Relaxed structures: Pm-3m HfRu(110) on Im-3m W(110)

1 cell of HfRu(110) on 2 of W(110), with [001] along [001]; the film is strained by −1.9% and −1.9% in the plane and +1.6% along its normal. The learned potential PET-MAD placed the film on the substrate, for up to three pairs of terminations. DFT then relaxed up to 6 Å on each side of the interface, with the rest of the substrate held and the rest of the film rigid, and the same atoms of each slab alone.

The interface (6 Hf, 6 Ru and 12 W atoms), relaxed in r2SCAN+rVV10:
24
Lattice="1.8238 2.5792 0 -3.6475 2.5792 0 0 0 38.4" pbc="T T F"
W -1.823 1.292 6.681
W 0.913 1.292 6.681
W 0.001 0.001 8.832
W -0.911 2.58 8.832
W -1.824 1.29 11.06
W 0.912 1.29 11.06
W -0.001 0.001 13.278
W -0.912 2.58 13.309
W -1.825 1.291 15.514
W 0.911 1.291 15.546
W -0.002 0.002 17.728
W -0.913 2.582 17.77
Ru -1.826 1.293 20.033
Hf 0.91 1.293 20.078
Ru -0.002 0.004 22.386
Hf -0.914 2.583 22.374
Ru -1.826 1.293 24.683
Hf 0.91 1.293 24.696
Ru -0.002 0.004 26.996
Hf -0.914 2.583 26.996
Ru -1.824 1.291 29.306
Hf 0.913 1.294 29.359
Ru -3.644 2.58 31.456
Hf -0.91 2.585 31.709

The strained slab of Pm-3m HfRu(110) alone (6 Hf and 6 Ru atoms), relaxed in r2SCAN+rVV10:
12
Lattice="1.8238 2.5792 0 -3.6475 2.5792 0 0 0 25.6" pbc="T T F"
Hf 0.909 1.295 6.982
Ru -1.827 1.295 7.195
Hf -0.915 2.585 9.315
Ru -0.003 0.005 9.361
Hf 0.909 1.295 11.645
Ru -1.827 1.295 11.666
Ru -0.003 0.006 13.954
Hf -0.915 2.585 13.954
Ru -1.825 1.293 16.264
Hf 0.912 1.296 16.317
Ru 0.002 0.003 18.414
Hf -0.912 2.587 18.667
